Relaxed structures from a DFT study of PtCl2(CO) adsorbed on Si-terminated PtSi(011) (axes b < a < c)

They can include metastable forms and reference structures, such as a clean host or a free molecule. Learned potentials proposed many of the starting structures, and made any amorphous part.

A slab (CCl2OPt49Si48), relaxed in rev-vdW-DF2 with the first 48 atoms held:
101
Lattice="13.2958 0 0 -5.9615 11.8844 0 0 0 25" pbc="T T F"
Si 6.135 1.099 6
Si 12.101 1.52 6
Si 1.321 4.07 6
Si 7.286 4.491 6
Si -3.494 7.041 6
Si 2.472 7.462 6
Si 4.988 10.012 6
Si -2.342 10.433 6
Pt 3.877 0.831 6.859
Pt 8.06 2.352 6.859
Pt -0.938 3.802 6.859
Pt 3.245 5.323 6.859
Pt 7.544 6.773 6.859
Pt -1.569 8.294 6.859
Pt 2.729 9.744 6.859
Pt 6.912 11.265 6.859
Pt 10.164 0.376 7.21
Pt 1.167 1.826 7.21
Pt 5.35 3.347 7.21
Pt 9.648 4.797 7.21
Pt 0.535 6.318 7.21
Pt 4.834 7.768 7.21
Pt -4.279 9.289 7.21
Pt 0.019 10.739 7.21
Si 7.906 0.108 8.069
Si 10.422 2.658 8.069
Si 3.091 3.079 8.069
Si 5.607 5.629 8.069
Si -1.723 6.051 8.069
Si 0.793 8.601 8.069
Si 6.758 9.022 8.069
Si -4.021 11.572 8.069
Si 4.608 0.151 9.099
Si 7.124 2.701 9.099
Si -0.206 3.122 9.099
Si 2.31 5.672 9.099
Si 8.275 6.093 9.099
Si -2.505 8.643 9.099
Si 3.461 9.065 9.099
Si 5.977 11.615 9.099
Pt 0.567 0.984 9.958
Pt 4.866 2.433 9.958
Pt 9.049 3.955 9.958
Pt 0.051 5.405 9.958
Pt 4.234 6.926 9.958
Pt 8.533 8.376 9.958
Pt -0.58 9.897 9.958
Pt 3.719 11.347 9.958
Pt 6.951 0.473 10.265
Pt 11.168 1.956 10.254
Pt 2.141 3.442 10.26
Pt 6.358 4.935 10.262
Pt -2.686 6.428 10.259
Pt 1.543 7.909 10.275
Pt 5.805 9.388 10.268
Pt -3.27 10.881 10.267
Si 2.846 1.3 11.117
Si 8.934 1.631 11.122
Si -1.945 4.272 11.051
Si 4.126 4.611 11.123
Si 6.507 7.243 11.12
Si -0.69 7.589 11.13
Si 1.699 10.215 11.124
Si 7.797 10.549 11.126
Si -0.434 1.196 12.28
Si 5.535 1.655 12.293
Si 8.009 4.213 12.276
Si 0.726 4.625 12.287
Si 3.217 7.169 12.292
Si 9.207 7.592 12.276
Si -1.57 10.142 12.291
Si 4.375 10.553 12.297
Pt 1.544 2.426 13.034
Pt 10.032 5.385 12.985
Pt 5.209 8.37 13.044
Pt -3.897 9.887 13.048
Pt 0.403 11.366 13.048
Pt 10.519 0.97 13.072
Pt -1.214 3.38 13.113
Pt 5.714 3.956 13.065
Pt 0.881 6.907 13.084
Pt 3.578 0.424 13.195
Pt 7.854 1.927 13.245
Pt 3.02 4.876 13.205
Pt 7.247 6.381 13.203
Pt -1.784 7.855 13.231
Pt 2.414 9.329 13.206
Pt 6.688 10.809 13.21
Si 9.826 3.178 14.018
Si 1.297 0.17 14.162
Si 3.793 2.712 14.17
Si -1.071 5.683 14.171
Si 4.959 6.125 14.168
Si 7.489 8.666 14.168
Si 0.143 9.102 14.171
Si 2.66 11.616 14.171
Cl 10.107 3.584 16.155
Pt -0.892 4.523 16.219
C 0.734 5.312 16.457
O 1.753 5.791 16.679
Cl -0.709 3.188 18.167

A slab (CCl2OPt49Si48), relaxed in rev-vdW-DF2 with the first 48 atoms held:
101
Lattice="13.2958 0 0 -5.9615 11.8844 0 0 0 25" pbc="T T F"
Si 6.135 1.099 6
Si 12.101 1.52 6
Si 1.321 4.07 6
Si 7.286 4.491 6
Si -3.494 7.041 6
Si 2.472 7.462 6
Si 4.988 10.012 6
Si -2.342 10.433 6
Pt 3.877 0.831 6.859
Pt 8.06 2.352 6.859
Pt -0.938 3.802 6.859
Pt 3.245 5.323 6.859
Pt 7.544 6.773 6.859
Pt -1.569 8.294 6.859
Pt 2.729 9.744 6.859
Pt 6.912 11.265 6.859
Pt 10.164 0.376 7.21
Pt 1.167 1.826 7.21
Pt 5.35 3.347 7.21
Pt 9.648 4.797 7.21
Pt 0.535 6.318 7.21
Pt 4.834 7.768 7.21
Pt -4.279 9.289 7.21
Pt 0.019 10.739 7.21
Si 7.906 0.108 8.069
Si 10.422 2.658 8.069
Si 3.091 3.079 8.069
Si 5.607 5.629 8.069
Si -1.723 6.051 8.069
Si 0.793 8.601 8.069
Si 6.758 9.022 8.069
Si -4.021 11.572 8.069
Si 4.608 0.151 9.099
Si 7.124 2.701 9.099
Si -0.206 3.122 9.099
Si 2.31 5.672 9.099
Si 8.275 6.093 9.099
Si -2.505 8.643 9.099
Si 3.461 9.065 9.099
Si 5.977 11.615 9.099
Pt 0.567 0.984 9.958
Pt 4.866 2.433 9.958
Pt 9.049 3.955 9.958
Pt 0.051 5.405 9.958
Pt 4.234 6.926 9.958
Pt 8.533 8.376 9.958
Pt -0.58 9.897 9.958
Pt 3.719 11.347 9.958
Pt 6.951 0.473 10.266
Pt 11.168 1.956 10.255
Pt 2.141 3.442 10.26
Pt 6.358 4.935 10.262
Pt -2.686 6.428 10.258
Pt 1.543 7.909 10.275
Pt 5.805 9.388 10.268
Pt -3.27 10.881 10.267
Si 2.846 1.3 11.117
Si 8.934 1.631 11.123
Si -1.945 4.272 11.05
Si 4.126 4.611 11.123
Si 6.507 7.243 11.12
Si -0.69 7.589 11.13
Si 1.699 10.215 11.124
Si 7.797 10.549 11.126
Si -0.434 1.195 12.28
Si 5.535 1.655 12.293
Si 8.009 4.213 12.276
Si 0.726 4.624 12.287
Si 3.217 7.169 12.292
Si 9.207 7.591 12.276
Si -1.57 10.141 12.291
Si 4.375 10.554 12.297
Pt 1.544 2.425 13.034
Pt 10.031 5.385 12.984
Pt 5.209 8.37 13.044
Pt -3.897 9.887 13.048
Pt 0.403 11.366 13.048
Pt 10.519 0.971 13.074
Pt -1.214 3.38 13.113
Pt 5.714 3.956 13.065
Pt 0.881 6.906 13.084
Pt 3.578 0.423 13.194
Pt 7.854 1.926 13.246
Pt 3.02 4.876 13.205
Pt 7.246 6.381 13.203
Pt -1.784 7.854 13.23
Pt 2.414 9.329 13.206
Pt 6.688 10.809 13.21
Si 9.826 3.179 14.02
Si 1.298 0.169 14.162
Si 3.793 2.711 14.17
Si -1.071 5.681 14.169
Si 4.959 6.125 14.168
Si 7.489 8.665 14.168
Si 0.143 9.101 14.171
Si 2.66 11.616 14.171
Cl 10.104 3.59 16.158
Pt -0.91 4.559 16.241
C 0.717 5.348 16.472
O 1.737 5.827 16.688
Cl -0.767 3.303 18.242

A slab (CCl2OPt49Si48), relaxed in rev-vdW-DF2 with the first 48 atoms held:
101
Lattice="13.2958 0 0 -5.9615 11.8844 0 0 0 25" pbc="T T F"
Si 6.135 1.099 6
Si 12.101 1.52 6
Si 1.321 4.07 6
Si 7.286 4.491 6
Si -3.494 7.041 6
Si 2.472 7.462 6
Si 4.988 10.012 6
Si -2.342 10.433 6
Pt 3.877 0.831 6.859
Pt 8.06 2.352 6.859
Pt -0.938 3.802 6.859
Pt 3.245 5.323 6.859
Pt 7.544 6.773 6.859
Pt -1.569 8.294 6.859
Pt 2.729 9.744 6.859
Pt 6.912 11.265 6.859
Pt 10.164 0.376 7.21
Pt 1.167 1.826 7.21
Pt 5.35 3.347 7.21
Pt 9.648 4.797 7.21
Pt 0.535 6.318 7.21
Pt 4.834 7.768 7.21
Pt -4.279 9.289 7.21
Pt 0.019 10.739 7.21
Si 7.906 0.108 8.069
Si 10.422 2.658 8.069
Si 3.091 3.079 8.069
Si 5.607 5.629 8.069
Si -1.723 6.051 8.069
Si 0.793 8.601 8.069
Si 6.758 9.022 8.069
Si -4.021 11.572 8.069
Si 4.608 0.151 9.099
Si 7.124 2.701 9.099
Si -0.206 3.122 9.099
Si 2.31 5.672 9.099
Si 8.275 6.093 9.099
Si -2.505 8.643 9.099
Si 3.461 9.065 9.099
Si 5.977 11.615 9.099
Pt 0.567 0.984 9.958
Pt 4.866 2.433 9.958
Pt 9.049 3.955 9.958
Pt 0.051 5.405 9.958
Pt 4.234 6.926 9.958
Pt 8.533 8.376 9.958
Pt -0.58 9.897 9.958
Pt 3.719 11.347 9.958
Pt 6.942 0.487 10.247
Pt 11.174 1.961 10.286
Pt 2.138 3.445 10.267
Pt 6.358 4.939 10.268
Pt -2.673 6.416 10.271
Pt 1.547 7.898 10.268
Pt 5.809 9.381 10.261
Pt -3.267 10.88 10.263
Si 1.703 10.216 11.041
Si 2.838 1.299 11.123
Si 8.936 1.655 11.112
Si -1.97 4.271 11.126
Si 4.127 4.609 11.124
Si 6.515 7.239 11.118
Si -0.682 7.575 11.123
Si 7.798 10.552 11.125
Si -0.454 1.222 12.298
Si 5.528 1.656 12.282
Si 8.049 4.208 12.286
Si 0.698 4.619 12.298
Si 3.221 7.143 12.274
Si 9.201 7.595 12.289
Si -1.59 10.133 12.302
Si 4.41 10.541 12.27
Pt 1.535 2.432 13.038
Pt 10.027 5.417 13.046
Pt 5.205 8.358 13.038
Pt 0.398 11.343 12.978
Pt 10.505 0.937 13.129
Pt 5.717 3.957 13.051
Pt 0.883 6.916 13.112
Pt 2.425 9.328 13.103
Pt -3.906 9.896 13.061
Pt 3.576 0.431 13.204
Pt 7.842 1.927 13.2
Pt -1.264 3.376 13.208
Pt 3.009 4.879 13.205
Pt 7.242 6.37 13.201
Pt -1.776 7.857 13.213
Pt 6.692 10.813 13.211
Si 2.596 11.601 14.028
Si 1.299 0.181 14.168
Si 3.809 2.722 14.16
Si 9.76 3.166 14.177
Si -1.01 5.676 14.16
Si 4.958 6.111 14.169
Si 7.474 8.653 14.17
Si 0.209 9.117 14.187
Cl 2.352 11.153 16.164
Pt 0.14 10.012 16.363
C -1.447 9.159 16.603
O -2.451 8.64 16.808
Cl 0.177 11.038 18.494

A slab (CCl2OPt49Si48), relaxed in rev-vdW-DF2 with the first 48 atoms held:
101
Lattice="13.2958 0 0 -5.9615 11.8844 0 0 0 25" pbc="T T F"
Si 6.135 1.099 6
Si 12.101 1.52 6
Si 1.321 4.07 6
Si 7.286 4.491 6
Si -3.494 7.041 6
Si 2.472 7.462 6
Si 4.988 10.012 6
Si -2.342 10.433 6
Pt 3.877 0.831 6.859
Pt 8.06 2.352 6.859
Pt -0.938 3.802 6.859
Pt 3.245 5.323 6.859
Pt 7.544 6.773 6.859
Pt -1.569 8.294 6.859
Pt 2.729 9.744 6.859
Pt 6.912 11.265 6.859
Pt 10.164 0.376 7.21
Pt 1.167 1.826 7.21
Pt 5.35 3.347 7.21
Pt 9.648 4.797 7.21
Pt 0.535 6.318 7.21
Pt 4.834 7.768 7.21
Pt -4.279 9.289 7.21
Pt 0.019 10.739 7.21
Si 7.906 0.108 8.069
Si 10.422 2.658 8.069
Si 3.091 3.079 8.069
Si 5.607 5.629 8.069
Si -1.723 6.051 8.069
Si 0.793 8.601 8.069
Si 6.758 9.022 8.069
Si -4.021 11.572 8.069
Si 4.608 0.151 9.099
Si 7.124 2.701 9.099
Si -0.206 3.122 9.099
Si 2.31 5.672 9.099
Si 8.275 6.093 9.099
Si -2.505 8.643 9.099
Si 3.461 9.065 9.099
Si 5.977 11.615 9.099
Pt 0.567 0.984 9.958
Pt 4.866 2.433 9.958
Pt 9.049 3.955 9.958
Pt 0.051 5.405 9.958
Pt 4.234 6.926 9.958
Pt 8.533 8.376 9.958
Pt -0.58 9.897 9.958
Pt 3.719 11.347 9.958
Pt 6.949 0.468 10.262
Pt 11.176 1.97 10.268
Pt 2.129 3.432 10.255
Pt 6.377 4.938 10.258
Pt -2.677 6.413 10.267
Pt 1.543 7.914 10.26
Pt 5.804 9.382 10.275
Pt -3.267 10.882 10.266
Si 4.117 4.633 11.05
Si 2.84 1.289 11.123
Si 8.945 1.636 11.12
Si -1.974 4.271 11.126
Si 6.519 7.243 11.13
Si -0.688 7.583 11.117
Si 1.698 10.212 11.123
Si 7.796 10.556 11.124
Si -0.435 1.215 12.297
Si 5.563 1.62 12.277
Si 8.046 4.205 12.276
Si 0.69 4.605 12.28
Si 3.235 7.179 12.287
Si 9.196 7.601 12.291
Si -1.576 10.146 12.293
Si 4.392 10.546 12.293
Pt 10.534 0.981 13.044
Pt 5.704 3.953 12.983
Pt 10.011 5.406 13.048
Pt 0.902 6.924 13.034
Pt -3.89 9.914 13.048
Pt 1.54 2.41 13.075
Pt 2.993 4.887 13.113
Pt 5.205 8.341 13.084
Pt 0.401 11.338 13.065
Pt 3.589 0.457 13.246
Pt 7.843 1.91 13.203
Pt -1.245 3.397 13.21
Pt 7.248 6.383 13.229
Pt -1.799 7.845 13.195
Pt 2.432 9.342 13.206
Pt 6.683 10.797 13.206
Si 3.824 2.781 14.021
Si 1.282 0.158 14.171
Si 9.776 3.152 14.168
Si -1.004 5.692 14.162
Si 4.986 6.046 14.169
Si 7.498 8.665 14.17
Si 0.15 9.063 14.17
Si 2.679 11.635 14.168
Cl 4.072 3.212 16.16
Pt 3.942 5.686 16.255
C 3.934 7.494 16.491
O 3.916 8.62 16.711
Cl 2.797 5.251 18.281
